Relaxed structures: CdAs2

Films of CdAs2 with (001) faces were cut to different thicknesses. Each has the bulk's composition, and bare surfaces. The in-plane lattice was held at the bulk's, and all atoms relaxed.

The (001) surface of CdAs2 (P21/c), 4.1 Å film, relaxed in r2SCAN (VASP):
12
Lattice="9.9336 0 0 0 8.0512 0 0 0 16.1452" pbc="T T F"
As 3.351 4.147 6.141
As 2.126 6.191 6.39
As 7.441 3.082 7.435
Cd 5.43 4.775 7.572
As 3.338 7.835 7.615
Cd 2.386 2.435 7.804
Cd 0.33 6.461 8.341
As 9.311 3.809 8.53
Cd 7.219 0.75 8.573
As 5.209 7.108 8.71
As 0.59 2.166 9.756
As 9.298 0.121 10.004

The (001) surface of CdAs2 (P21/c), 4.1 Å film, relaxed in PBEsol (GPAW):
12
Lattice="9.8396 0 0 0 8.0018 0 0 0 16.1452" pbc="T T F"
As 3.382 4.092 6.196
As 2.102 6.112 6.39
As 7.377 3.098 7.361
As 3.266 7.787 7.644
Cd 5.41 4.796 7.65
Cd 2.356 2.405 7.817
Cd 0.333 6.406 8.328
Cd 7.12 0.796 8.495
As 9.263 3.786 8.501
As 5.153 7.099 8.784
As 0.588 2.111 9.756
As 9.147 0.091 9.949

The (001) surface of CdAs2 (P21/c), 8.2 Å film, relaxed in PBEsol (GPAW):
24
Lattice="9.8396 0 0 0 8.0018 0 0 0 20.2597" pbc="T T F"
As 4.236 7.505 6.747
As 2.742 5.516 6.754
Cd 3.093 1.652 7.599
As 8.07 3.794 8.171
As 4.031 4.038 8.183
Cd 7.073 1.456 8.367
Cd 1.212 6.222 8.662
As 5.329 7.635 8.909
As 9.172 7.981 9.12
As 1.098 1.599 9.286
Cd 6.202 5.172 9.261
As 0.203 3.83 9.594
As 3.383 4.172 10.666
Cd 7.224 2.83 10.998
As 2.489 6.403 10.973
As 4.254 0.02 11.14
As 8.097 0.367 11.351
Cd 2.374 1.78 11.597
Cd 6.353 6.546 11.892
As 9.396 3.964 12.077
As 5.357 4.208 12.088
Cd 0.493 6.35 12.66
As 9.19 0.497 13.512
As 0.845 2.486 13.505

The (001) surface of CdAs2 (P21/c), 12.3 Å film, relaxed in r2SCAN (VASP):
36
Lattice="9.9336 0 0 0 8.0512 0 0 0 24.3741" pbc="T T F"
As 3.661 4.147 6.728
As 3.658 7.776 6.655
As 2.187 5.885 6.914
Cd 2.439 1.936 7.32
As 7.902 3.646 7.529
Cd 7.041 1.348 8.279
Cd 5.715 4.748 8.379
As 5.286 7.458 8.414
As 0.75 1.991 9.298
Cd 0.766 6.025 9.266
As 9.208 3.881 9.563
As 9.184 0.136 9.665
As 4.332 7.932 10.625
As 4.329 4.109 10.665
As 2.868 6.035 10.876
Cd 2.709 1.994 11.056
As 8.463 0.516 11.975
Cd 8.226 3.183 11.969
As 5.997 4.542 12.399
Cd 6.233 7.209 12.405
Cd 1.817 6.02 13.318
As 1.658 2.009 13.499
As 0.197 0.084 13.709
As 0.194 3.906 13.749
As 5.276 4.161 14.709
As 5.252 7.907 14.811
Cd 3.761 2 15.108
As 3.776 6.017 15.076
Cd 8.745 0.723 15.995
As 9.174 3.433 15.96
Cd 7.419 5.373 16.095
As 6.557 7.671 16.846
Cd 2.087 5.961 17.055
As 2.339 1.859 17.46
As 0.865 0.121 17.646
As 0.868 3.751 17.719

The (001) surface of CdAs2 (P21/c), 12.3 Å film, relaxed in PBEsol (GPAW):
36
Lattice="9.8396 0 0 0 8.0018 0 0 0 24.3741" pbc="T T F"
As 3.636 7.714 6.683
As 3.67 4.121 6.79
As 2.155 5.838 7.044
Cd 2.5 1.918 7.402
As 7.837 3.631 7.555
Cd 6.969 1.359 8.317
Cd 5.682 4.727 8.436
As 5.264 7.407 8.451
As 0.756 1.971 9.303
Cd 0.722 6.004 9.32
As 9.118 3.859 9.61
As 9.069 0.135 9.683
As 4.276 4.067 10.644
As 4.306 7.896 10.658
As 2.823 6.001 10.887
Cd 2.679 1.968 11.059
As 8.372 0.527 12.001
Cd 8.138 3.159 11.976
As 5.951 4.528 12.373
Cd 6.185 7.16 12.398
Cd 1.804 5.969 13.316
As 1.66 2 13.487
As 0.207 0.066 13.73
As 0.177 3.895 13.717
As 5.254 4.136 14.691
As 5.205 7.86 14.764
Cd 3.761 2.003 15.055
As 3.728 5.972 15.071
Cd 8.641 0.726 15.938
As 9.058 3.406 15.923
Cd 7.354 5.36 16.057
As 6.486 7.631 16.819
Cd 1.984 5.919 16.972
As 2.328 1.837 17.33
As 0.813 0.12 17.584
As 0.847 3.713 17.691
